Relaxed structures: YPd3Ga4

In YPd3Ga4, one Ga atom in 16 was replaced by Si or Zn. All runs used one cell of 32 atoms, in which the atoms and the lattice relaxed.

YPd3Ga4 (P4/mmm), relaxed in PBEsol:
{"group": "P4/mmm", "cell": {"a": 4.041, "c": 8.7}, "sites": [["Ga", "4i", 0, 0.5, 0.3234], ["Pd", "1b", 0, 0, 0.5], ["Pd", "2h", 0.5, 0.5, 0.1503], ["Y", "1a", 0, 0, 0]]}

YPd3Ga4 (P4/mmm), relaxed in r2SCAN+D3(BJ):
{"group": "P4/mmm", "cell": {"a": 4.066, "c": 8.602}, "sites": [["Ga", "4i", 0, 0.5, 0.3243], ["Pd", "1b", 0, 0, 0.5], ["Pd", "2h", 0.5, 0.5, 0.1526], ["Y", "1a", 0, 0, 0]]}

YPd3Ga4 (P4/mmm), relaxed in HSE06:
{"group": "P4/mmm", "cell": {"a": 4.092, "c": 8.691}, "sites": [["Ga", "4i", 0, 0.5, 0.3249], ["Pd", "1b", 0, 0, 0.5], ["Pd", "2h", 0.5, 0.5, 0.1533], ["Y", "1a", 0, 0, 0]]}

Si substituting for Ga in YPd3Ga4 (P4/mmm), 1 in 16, relaxed in r2SCAN:
32
Lattice="0 8.1426 0 -8.1703 0 0 4.0852 4.0713 8.6476" pbc="T T T"
Y -4.085 0.013 0.014
Y -4.085 4.058 0.014
Pd -6.133 6.107 1.324
Pd -2.037 6.107 1.324
Pd -6.225 2.036 1.352
Pd -1.945 2.036 1.352
Ga -4.085 2.036 2.754
Si 0 2.036 2.799
Ga -6.117 4.075 2.808
Ga -2.053 4.075 2.808
Ga -4.085 6.107 2.8
Ga 0 6.107 2.823
Ga -6.117 8.139 2.808
Ga -2.053 8.139 2.808
Pd 0 3.996 4.274
Pd -4.085 4.066 4.331
Pd -4.085 8.148 4.331
Pd 0 8.218 4.274
Ga -2.027 4.082 5.838
Ga 2.027 4.082 5.838
Ga 0 6.107 5.783
Ga -2.027 8.132 5.838
Ga 2.027 8.132 5.838
Ga -4.085 10.178 5.846
Ga -4.085 6.107 5.877
Ga 0 10.178 5.882
Pd -2.009 6.107 7.342
Pd 2.009 6.107 7.342
Pd -2.05 10.178 7.329
Pd 2.05 10.178 7.329
Y -4.085 4.073 8.642
Y -4.085 8.141 8.642

Si substituting for Ga in YPd3Ga4 (P4/mmm), 1 in 16, relaxed in PBEsol:
32
Lattice="0 8.055 0 -8.0822 0 0 4.0411 4.0275 8.6905" pbc="T T T"
Y -4.041 0.01 0.022
Y -4.041 4.017 0.022
Pd -6.162 2.014 1.332
Pd -1.92 2.014 1.332
Pd -6.075 6.041 1.315
Pd -2.007 6.041 1.315
Ga -4.041 2.014 2.757
Si 0 2.014 2.801
Ga -6.053 4.029 2.814
Ga -2.029 4.029 2.814
Ga -4.041 6.041 2.805
Ga 0 6.041 2.843
Ga -6.053 8.053 2.814
Ga -2.029 8.053 2.814
Pd 0 3.941 4.3
Pd -4.041 4.022 4.348
Pd -4.041 8.06 4.348
Pd 0 8.141 4.3
Ga 0 6.041 5.81
Ga -2.008 4.036 5.874
Ga 2.008 4.036 5.874
Ga -4.041 6.041 5.911
Ga -2.008 8.047 5.874
Ga 2.008 8.047 5.874
Ga -4.041 10.069 5.878
Ga 0 10.069 5.937
Pd -1.98 6.041 7.394
Pd 1.98 6.041 7.394
Pd -2.033 10.069 7.391
Pd 2.033 10.069 7.391
Y -4.041 4.029 8.675
Y -4.041 8.054 8.675

Si substituting for Ga in YPd3Ga4 (P4/mmm), 1 in 16, relaxed in r2SCAN+D3(BJ):
32
Lattice="0 8.0839 0 -8.1044 0 0 4.0522 4.0419 8.6384" pbc="T T T"
Y -4.052 0.013 0.017
Y -4.052 4.029 0.017
Pd -6.175 2.021 1.342
Pd -1.929 2.021 1.342
Pd -6.087 6.063 1.317
Pd -2.017 6.063 1.317
Ga -4.052 2.021 2.751
Si 0 2.021 2.797
Ga -6.07 4.045 2.803
Ga -2.035 4.045 2.803
Ga -4.052 6.063 2.795
Ga 0 6.063 2.826
Ga -6.07 8.081 2.803
Ga -2.035 8.081 2.803
Pd -4.052 4.037 4.324
Pd 0 3.966 4.274
Pd -4.052 8.089 4.324
Pd 0 8.16 4.274
Ga -2.012 4.052 5.833
Ga 2.012 4.052 5.833
Ga 0 6.063 5.775
Ga -2.012 8.073 5.833
Ga 2.012 8.073 5.833
Ga -4.052 10.105 5.837
Ga -4.052 6.063 5.869
Ga 0 10.105 5.881
Pd -1.991 6.063 7.34
Pd 1.991 6.063 7.34
Pd -2.035 10.105 7.329
Pd 2.035 10.105 7.329
Y -4.052 4.042 8.628
Y -4.052 8.084 8.628

Si substituting for Ga in YPd3Ga4 (P4/mmm), 1 in 16, relaxed in HSE06:
32
Lattice="0 8.1311 0 -8.1516 0 0 4.0758 4.0655 8.7327" pbc="T T T"
Y -4.076 0.014 0.015
Y -4.076 4.052 0.015
Pd -6.123 6.098 1.338
Pd -2.028 6.098 1.338
Pd -6.229 2.033 1.365
Pd -1.923 2.033 1.365
Ga -4.076 2.033 2.774
Si 0 2.033 2.846
Ga -6.11 4.066 2.839
Ga -2.041 4.066 2.839
Ga -4.076 6.098 2.827
Ga -6.11 8.131 2.839
Ga -2.041 8.131 2.839
Ga 0 6.098 2.863
Pd 0 3.987 4.322
Pd 0 8.209 4.322
Pd -4.076 4.058 4.364
Pd -4.076 8.139 4.364
Ga 0 6.098 5.833
Ga -2.027 4.079 5.891
Ga 2.027 4.079 5.891
Ga -4.076 6.098 5.925
Ga -2.027 8.118 5.891
Ga 2.027 8.118 5.891
Ga -4.076 10.164 5.895
Ga 0 10.164 5.937
Pd -2.004 6.098 7.418
Pd 2.004 6.098 7.418
Pd -2.046 10.164 7.402
Pd 2.046 10.164 7.402
Y -4.076 4.066 8.728
Y -4.076 8.13 8.728

Zn substituting for Ga in YPd3Ga4 (P4/mmm), 1 in 16, relaxed in r2SCAN:
32
Lattice="0 8.1962 0 -8.2097 0 0 4.1048 4.0981 8.5845" pbc="T T T"
Y -4.105 4.108 0.006
Y -4.105 8.187 0.006
Pd -6.14 2.049 1.297
Pd -2.069 2.049 1.297
Pd -6.155 6.147 1.336
Pd -2.055 6.147 1.336
Ga -4.105 2.049 2.779
Zn 0 2.049 2.789
Ga -6.18 4.074 2.785
Ga -2.03 4.074 2.785
Ga -4.105 6.147 2.791
Ga 0 6.147 2.782
Ga -6.18 8.22 2.785
Ga -2.03 8.22 2.785
Pd -4.105 4.089 4.277
Pd 0 4.115 4.313
Pd -4.105 8.205 4.277
Pd 0 8.179 4.313
Ga -2.062 4.086 5.796
Ga 2.062 4.086 5.796
Ga -4.105 6.147 5.775
Ga 0 6.147 5.825
Ga -2.062 8.209 5.796
Ga 2.062 8.209 5.796
Ga -4.105 10.245 5.812
Ga 0 10.245 5.796
Pd -2.067 6.147 7.249
Pd 2.067 6.147 7.249
Pd -2.047 10.245 7.28
Pd 2.047 10.245 7.28
Y -4.105 8.201 8.581
Y -4.105 12.289 8.581

Zn substituting for Ga in YPd3Ga4 (P4/mmm), 1 in 16, relaxed in PBEsol:
32
Lattice="0 8.0366 0 -8.0907 0 0 4.0454 4.0183 8.7297" pbc="T T T"
Y 0 4.02 0.015
Y 0 8.035 0.015
Pd -6.047 2.009 1.284
Pd -2.044 2.009 1.284
Pd -6.067 6.027 1.325
Pd -2.024 6.027 1.325
Ga -4.045 2.009 2.804
Zn 0 2.009 2.818
Ga -6.096 3.992 2.829
Ga -1.995 3.992 2.829
Ga -4.045 6.027 2.818
Ga 0 6.027 2.821
Ga -6.096 8.063 2.829
Ga -1.995 8.063 2.829
Pd -4.045 4.008 4.343
Pd -4.045 8.047 4.343
Pd 0 4.035 4.392
Pd 0 8.02 4.392
Ga -2.036 4.008 5.898
Ga 2.036 4.008 5.898
Ga -4.045 6.027 5.883
Ga 0 6.027 5.942
Ga -2.036 8.047 5.898
Ga 2.036 8.047 5.898
Ga -4.045 10.046 5.922
Ga 0 10.046 5.91
Pd -2.042 6.027 7.405
Pd 2.042 6.027 7.405
Pd -2.023 10.046 7.434
Pd 2.023 10.046 7.434
Y 0 8.046 8.728
Y 0 12.046 8.728

Zn substituting for Ga in YPd3Ga4 (P4/mmm), 1 in 16, relaxed in r2SCAN+D3(BJ):
32
Lattice="0 8.1395 0 -8.1534 0 0 4.0767 4.0697 8.5641" pbc="T T T"
Y -4.077 4.08 0.005
Y 0 4.073 -0.001
Y -4.077 8.13 0.005
Y 0 8.136 -0.001
Pd -6.096 2.035 1.288
Pd -2.057 2.035 1.288
Pd -6.112 6.105 1.327
Pd -2.041 6.105 1.327
Ga -4.077 2.035 2.774
Zn 0 2.035 2.778
Ga -6.136 4.046 2.778
Ga -2.018 4.046 2.778
Ga -4.077 6.105 2.784
Ga 0 6.105 2.775
Ga -6.136 8.163 2.778
Ga -2.018 8.163 2.778
Pd -4.077 4.062 4.269
Pd 0 4.084 4.3
Pd -4.077 8.148 4.269
Pd 0 8.125 4.3
Ga -2.046 4.058 5.782
Ga 2.046 4.058 5.782
Ga -4.077 6.105 5.764
Ga 0 6.105 5.808
Ga -2.046 8.152 5.782
Ga 2.046 8.152 5.782
Ga -4.077 10.174 5.799
Ga 0 10.174 5.784
Pd -2.051 6.105 7.238
Pd 2.051 6.105 7.238
Pd -2.035 10.174 7.268
Pd 2.035 10.174 7.268

Zn substituting for Ga in YPd3Ga4 (P4/mmm), 1 in 16, relaxed in HSE06:
32
Lattice="0 8.2043 0 -8.2194 0 0 4.1097 4.1022 8.6379" pbc="T T T"
Y -4.11 4.118 0.004
Y -4.11 8.188 0.004
Pd -6.125 2.051 1.306
Pd -2.095 2.051 1.306
Pd -6.159 6.153 1.345
Pd -2.061 6.153 1.345
Ga -4.11 2.051 2.823
Zn 0 2.051 2.795
Ga -6.179 4.079 2.807
Ga -2.04 4.079 2.807
Ga -4.11 6.153 2.819
Ga 0 6.153 2.795
Ga -6.179 8.227 2.807
Ga -2.04 8.227 2.807
Pd -4.11 4.098 4.317
Pd 0 4.122 4.331
Pd -4.11 8.208 4.317
Pd 0 8.185 4.331
Ga -2.057 4.09 5.827
Ga 2.057 4.09 5.827
Ga -4.11 6.153 5.817
Ga -2.057 8.217 5.827
Ga 2.057 8.217 5.827
Ga -4.11 10.255 5.847
Ga 0 10.255 5.827
Ga 0 6.153 5.854
Pd -2.064 6.153 7.292
Pd 2.064 6.153 7.292
Pd -2.05 10.255 7.322
Pd 2.05 10.255 7.322
Y -4.11 8.212 8.629
Y -4.11 12.299 8.629
